Relaxed crystal structures

YHfSnN3 (P4/nmm), relaxed in r2SCAN+rVV10:
{"group": "P4/nmm", "origin": 2, "cell": {"a": 3.259, "c": 16.383}, "sites": [["Y", "2c", 0.25, 0.25, 0.0776], ["Hf", "2c", 0.25, 0.25, 0.769], ["Sn", "2c", 0.25, 0.25, 0.4026], ["N", "2c", 0.25, 0.25, 0.221], ["N", "2c", 0.25, 0.25, 0.6443], ["N", "2c", 0.25, 0.25, 0.9194]]}

YHfSnN3 (P3m1), relaxed in r2SCAN+rVV10:
{"group": "P3m1", "cell": {"a": 3.341, "c": 9.188}, "sites": [["N", "1a", 0, 0, 0], ["Hf", "1b", "1/3", "2/3", 0.0865], ["N", "1c", "2/3", "1/3", 0.2512], ["Y", "1a", 0, 0, 0.3914], ["N", "1b", "1/3", "2/3", 0.5549], ["Sn", "1c", "2/3", "1/3", 0.7039]]}

YHfSnN3 (P21/m), relaxed in r2SCAN+rVV10:
{"group": "P2_1/m", "cell": {"a": 5.878, "b": 3.313, "c": 9.834, "beta": 91.52}, "sites": [["N", "2e", 0.7374, 0.25, -0.0051], ["Y", "2e", 0.1005, 0.25, 0.1558], ["Hf", "2e", 0.5879, 0.75, 0.1348], ["N", "2e", 0.4598, 0.25, 0.2432], ["N", "2e", 0.8872, 0.75, 0.2671], ["Sn", "2e", 0.7307, 0.25, 0.3985]]}

YHfSnN3 (C2/m), relaxed in r2SCAN+rVV10:
{"group": "C2/m", "cell": {"a": 5.85, "b": 9.826, "c": 14.039, "beta": 83.79}, "sites": [["Hf", "4g", 0, 0.3286, 0], ["Hf", "4i", 0.6298, 0, 0.1813], ["Y", "8j", 0.6262, 0.3419, 0.1919], ["Sn", "8j", 0.2282, 0.3337, 0.3751], ["N", "4i", 0.3622, 0, 0.0935], ["N", "8j", 0.2868, 0.3246, 0.0929], ["N", "4i", 0.8891, 0, 0.2783], ["N", "8j", -0.0515, 0.3291, 0.2809]]}

YHfSnN3 (P21/m), relaxed in r2SCAN+rVV10:
{"group": "P2_1/m", "cell": {"a": 5.832, "b": 3.228, "c": 10.382, "beta": 86.42}, "sites": [["N", "2e", 0.7359, 0.25, -0.0532], ["Hf", "2e", 0.1882, 0.25, 0.1925], ["Y", "2e", 0.6694, 0.75, 0.1156], ["N", "2e", 0.5029, 0.25, 0.2513], ["N", "2e", 0.9535, 0.75, 0.2747], ["Sn", "2e", 0.748, 0.25, 0.3951]]}

YHfSnN3 (Cm), relaxed in r2SCAN+rVV10:
{"group": "Cm", "cell": {"a": 11.04, "b": 3.218, "c": 73.231, "beta": 87.25}, "sites": [["Sn", "2a", 0.54, 0, 0.0304], ["N", "2a", 0.9097, 0, 0.0412], ["Y", "2a", 0.2643, 0, 0.0485], ["N", "2a", 0.6158, 0, 0.0596], ["Hf", "2a", -0.0146, 0, 0.07], ["N", "2a", 0.353, 0, 0.0768], ["Y", "2a", 0.7124, 0, 0.0901], ["N", "2a", 0.0579, 0, 0.0966], ["Hf", "2a", 0.443, 0, 0.1115], ["N", "2a", 0.8135, 0, 0.1156], ["Y", "2a", 0.1844, 0, 0.1363], ["N", "2a", 0.5317, 0, 0.135], ["N", "2a", 0.8035, 0, 0.1544], ["Hf", "2a", 0.4297, 0, 0.1602], ["N", "2a", 0.0436, 0, 0.1725], ["Y", "2a", 0.6886, 0, 0.1806], ["N", "2a", 0.3309, 0, 0.1915], ["Hf", "2a", -0.049, 0, 0.2012], ["N", "2a", 0.5744, 0, 0.2099], ["Y", "2a", 0.2128, 0, 0.2218], ["N", "2a", 0.8598, 0, 0.2286], ["Hf", "2a", 0.4702, 0, 0.2425], ["N", "2a", 0.0952, 0, 0.2475], ["Y", "2a", 0.7137, 0, 0.2672], ["N", "2a", 0.3657, 0, 0.2667], ["N", "2a", 0.0816, 0, 0.2861], ["Hf", "2a", 0.4533, 0, 0.2914], ["N", "2a", 0.832, 0, 0.3044], ["Y", "2a", 0.1822, 0, 0.312], ["N", "2a", 0.5339, 0, 0.3234], ["Hf", "2a", -0.0933, 0, 0.3326], ["N", "2a", 0.2789, 0, 0.3416], ["Y", "2a", 0.6313, 0, 0.3533], ["N", "2a", -0.0188, 0, 0.3605], ["Hf", "2a", 0.3607, 0, 0.374], ["N", "2a", 0.7327, 0, 0.379], ["Y", "2a", 0.1008, 0, 0.3984], ["N", "2a", 0.4493, 0, 0.3984], ["N", "2a", 0.7206, 0, 0.4177], ["Hf", "2a", 0.3454, 0, 0.4228], ["N", "2a", -0.0424, 0, 0.4362], ["Y", "2a", 0.6029, 0, 0.4435], ["N", "2a", 0.2433, 0, 0.4551], ["Hf", "2a", -0.1348, 0, 0.4641], ["N", "2a", 0.4868, 0, 0.4733], ["Y", "2a", 0.1277, 0, 0.4848], ["N", "2a", 0.7728, 0, 0.4922], ["Hf", "2a", 0.3855, 0, 0.5054], ["N", "2a", 0.0101, 0, 0.5107], ["Y", "2a", 0.6304, 0, 0.5298], ["N", "2a", 0.2812, 0, 0.5299], ["N", "2a", -0.0012, 0, 0.5494], ["Hf", "2a", 0.3722, 0, 0.5541], ["N", "2a", 0.7472, 0, 0.568], ["Y", "2a", 0.0951, 0, 0.5763], ["N", "2a", 0.4469, 0, 0.5851], ["Hf", "2a", -0.1739, 0, 0.5932], ["N", "2a", 0.2063, 0, 0.6045], ["Sn", "2a", 0.6484, 0, 0.6262], ["Sn", "2a", -0.0915, 0, 0.637], ["Sn", "2a", 0.6663, 0, 0.6754], ["Sn", "2a", -0.0682, 0, 0.6764], ["Sn", "2a", 0.9102, 0, 0.7228], ["Sn", "2a", 0.1469, -0.5, 0.7157], ["Sn", "2a", 0.6378, 0, 0.7578], ["Sn", "2a", -0.0985, 0, 0.7642], ["Sn", "2a", 0.6364, 0, 0.7993], ["Sn", "2a", -0.1013, 0, 0.8087], ["Sn", "2a", 0.6339, 0, 0.84], ["Sn", "2a", -0.1043, 0, 0.8504], ["N", "2a", 0.1157, 0, 0.8912], ["N", "2a", 0.2142, 0, 0.8924], ["N", "2a", 0.8343, 0, 0.9255], ["N", "2a", 0.9322, 0, 0.9272], ["N", "2a", 0.539, 0, 0.9621], ["N", "2a", 0.638, 0, 0.9608], ["N", "2a", 0.256, 0, 0.9936], ["N", "2a", 0.3515, 0, 0.997]]}

YHfSnN3 (P1), relaxed in r2SCAN+rVV10:
{"group": "P1", "cell": {"a": 5.851, "b": 3.29, "c": 62.605, "alpha": 90.76, "beta": 87.67, "gamma": 90}, "sites": [["Sn", "1a", 0, 0, 0.002], ["Y", "1a", 0.3636, 0.0096, 0.0401], ["Hf", "1a", 0.6713, 0.0212, 0.0866], ["Y", "1a", -0.0228, 0.0329, 0.1331], ["Hf", "1a", 0.339, 0.0424, 0.1708], ["Y", "1a", 0.704, 0.0518, 0.2083], ["Hf", "1a", 0.0098, 0.0637, 0.2556], ["Y", "1a", 0.3255, 0.0749, 0.3002], ["Hf", "1a", 0.6488, 0.0856, 0.3429], ["Hf", "1a", 0.3502, 0.1068, 0.4268], ["Y", "1a", 0.6739, 0.1174, 0.4691], ["Hf", "1a", -0.0081, 0.1284, 0.5123], ["Y", "1a", 0.2994, 0.14, 0.5593], ["Sn", "1a", 0.6695, 0.1501, 0.5974], ["Hf", "1a", 0.8492, 0.5105, 0.0438], ["Y", "1a", 0.1704, 0.5213, 0.0866], ["Hf", "1a", 0.4917, 0.5319, 0.1291], ["Hf", "1a", 0.1892, 0.5529, 0.2127], ["Y", "1a", 0.5139, 0.5635, 0.2548], ["Y", "1a", 0.831, 0.5747, 0.2996], ["Y", "1a", 0.1344, 0.5867, 0.3473], ["Hf", "1a", 0.5001, 0.5962, 0.3847], ["Y", "1a", 0.8641, 0.6057, 0.4227], ["Hf", "1a", 0.1705, 0.6175, 0.4696], ["Y", "1a", 0.4885, 0.6284, 0.5126], ["Hf", "1a", 0.8112, 0.6392, 0.555], ["N", "1a", 0.1538, 0.5052, 0.0228], ["N", "1a", 0.5282, 0.5159, 0.0653], ["N", "1a", 0.8121, 0.5264, 0.1072], ["N", "1a", 0.1946, 0.5373, 0.1506], ["N", "1a", 0.4869, 0.5474, 0.1909], ["N", "1a", 0.8706, 0.5583, 0.2342], ["N", "1a", 0.1589, 0.5687, 0.2757], ["N", "1a", 0.4883, 0.5803, 0.3218], ["N", "1a", 0.7683, 0.59, 0.3604], ["N", "1a", 0.2267, 0.6024, 0.4097], ["N", "1a", 0.4944, 0.6122, 0.4486], ["N", "1a", 0.8543, 0.6231, 0.4916], ["N", "1a", 0.1337, 0.6337, 0.5332], ["N", "1a", 0.5088, 0.6441, 0.5756], ["N", "1a", 0.7221, 0.0061, 0.0263], ["N", "1a", 0.991, 0.0159, 0.0654], ["N", "1a", 0.3491, 0.0264, 0.1072], ["N", "1a", 0.6143, 0.0363, 0.1463], ["N", "1a", 0.0669, 0.0485, 0.1952], ["N", "1a", 0.3333, 0.0582, 0.234], ["N", "1a", 0.6872, 0.0688, 0.276], ["N", "1a", 0.9821, 0.0806, 0.3229], ["N", "1a", 0.3556, 0.0913, 0.3654], ["N", "1a", 0.6474, 0.1014, 0.4055], ["N", "1a", 0.0284, 0.1122, 0.4486], ["N", "1a", 0.3085, 0.1228, 0.4903], ["N", "1a", 0.6699, 0.1336, 0.5334], ["N", "1a", 0.9394, 0.1438, 0.5723], ["Sn", "1a", 0.6351, 0.6049, 0.6472], ["Sn", "1a", 1.1409, 0.7201, 0.6344], ["Sn", "1a", 0.6165, 0.1457, 0.6897], ["Sn", "1a", 1.12, 0.9358, 0.6816], ["Sn", "1a", 0.5962, 0.4413, 0.7356], ["Sn", "1a", 1.099, 0.6658, 0.7289], ["Sn", "1a", 0.5758, 0.163, 0.7829], ["Sn", "1a", 1.0791, 0.9629, 0.7752], ["Sn", "1a", 0.558, 0.4128, 0.8293], ["Sn", "1a", 1.0624, 0.5033, 0.8174], ["N", "1a", 1.02, -0.0455, 0.8696], ["N", "1a", 0.16, -0.0259, 0.8806], ["N", "1a", 0.5143, 0.4805, 0.9115], ["N", "1a", 0.6359, 0.4704, 0.8978], ["N", "1a", 0.9912, -0.0182, 0.9304], ["N", "1a", 0.1305, -0.0129, 0.9416], ["N", "1a", 0.4649, 0.4938, 0.9742], ["N", "1a", 0.6151, 0.4907, 0.9631]]}

YHfSnN3 (P3m1), relaxed in r2SCAN+rVV10:
{"group": "P3m1", "cell": {"a": 6.701, "c": 9.671}, "sites": [["Sn", "3d", 0.4938, -0.4938, 0.907], ["N", "3d", 0.183, -0.183, 0.7624], ["N", "1c", "2/3", "1/3", 0.7799], ["Y", "3d", 0.8359, -0.8359, 0.6323], ["Hf", "1b", "1/3", "2/3", 0.6255], ["N", "3d", 0.4928, -0.4928, 0.4934], ["N", "1a", 0, 0, 0.4991], ["Hf", "3d", 0.1712, -0.1712, 0.3447], ["Y", "1c", "2/3", "1/3", 0.3155], ["N", "3d", 0.851, -0.851, 0.2426], ["N", "1b", "1/3", "2/3", 0.2573], ["Sn", "1a", 0, 0, 0.0974]]}

YHfSnN3 (Pnma), relaxed in r2SCAN+rVV10:
{"group": "Pnma", "cell": {"a": 10.567, "b": 3.161, "c": 11.229}, "sites": [["Sn", "4c", 0.6119, 0.25, 0.8915], ["N", "4c", 0.7398, 0.75, 0.9608], ["Y", "4c", 0.8584, 0.25, 0.0869], ["N", "4c", 0.0264, 0.75, 0.1238], ["Hf", "4c", 0.1469, 0.25, 0.1865], ["N", "4c", 0.2614, 0.75, 0.2715]]}

YHfSnN3 (Pnma), relaxed in r2SCAN+rVV10:
{"group": "Pnma", "cell": {"a": 19.647, "b": 3.31, "c": 5.882}, "sites": [["N", "4c", -0.0026, 0.25, 0.7372], ["Y", "4c", 0.0781, 0.25, 0.0943], ["Hf", "4c", 0.0674, 0.75, 0.5824], ["N", "4c", 0.122, 0.25, 0.4495], ["N", "4c", 0.1333, 0.75, 0.8756], ["Sn", "4c", 0.1993, 0.25, 0.7146]]}

Y3Hf3N7 (Cmcm), relaxed in r2SCAN+rVV10:
{"group": "Cmcm", "cell": {"a": 3.226, "b": 10.969, "c": 19.286}, "sites": [["Hf", "4a", 0, 0, 0], ["N", "8f", 0, 0.6247, 0.0344], ["Y", "8f", 0, 0.2691, 0.0786], ["N", "8f", 0, 0.9161, 0.1062], ["Hf", "8f", 0, 0.5332, 0.1572], ["N", "8f", 0, 0.1592, 0.1766], ["Y", "4c", 0, 0.7856, 0.25], ["N", "4c", 0, 0.4369, 0.25]]}

YHfSnN3 (C2/m), relaxed in r2SCAN+rVV10:
{"group": "C2/m", "cell": {"a": 33.652, "b": 3.227, "c": 13.046, "beta": 100.12}, "sites": [["Y", "4i", 0.1285, 0, 0.0144], ["Y", "4i", 0.1311, 0, 0.5286], ["Y", "4i", 0.1343, 0, 0.2728], ["Y", "4i", 0.29, 0, 0.088], ["Hf", "4i", 0.2843, 0, 0.3293], ["Hf", "4i", 0.2901, 0, 0.5756], ["Hf", "4i", 0.2906, 0, 0.8296], ["Hf", "4i", 0.3778, 0, 0.2261], ["Sn", "4i", 0.0367, 0, 0.1171], ["Sn", "4i", 0.0389, 0, 0.5779], ["Sn", "4i", 0.0471, 0, 0.8481], ["Sn", "4i", 0.4635, 0, 0.653], ["N", "4i", 0.0642, 0, 0.2798], ["N", "4i", 0.0784, 0, 0.7185], ["N", "4i", 0.1547, 0, 0.8645], ["N", "4i", 0.2111, 0, 0.3055], ["N", "4i", 0.2137, 0, 0.0611], ["N", "4i", 0.2179, 0, 0.5466], ["N", "4i", 0.2265, 0, 0.7816], ["N", "4i", 0.3461, 0, 0.3487], ["N", "4i", 0.3518, 0, 0.5957], ["N", "4i", 0.3559, 0, 0.8534], ["N", "4i", 0.4151, 0, 0.0847], ["N", "4i", 0.4313, 0, 0.494]]}
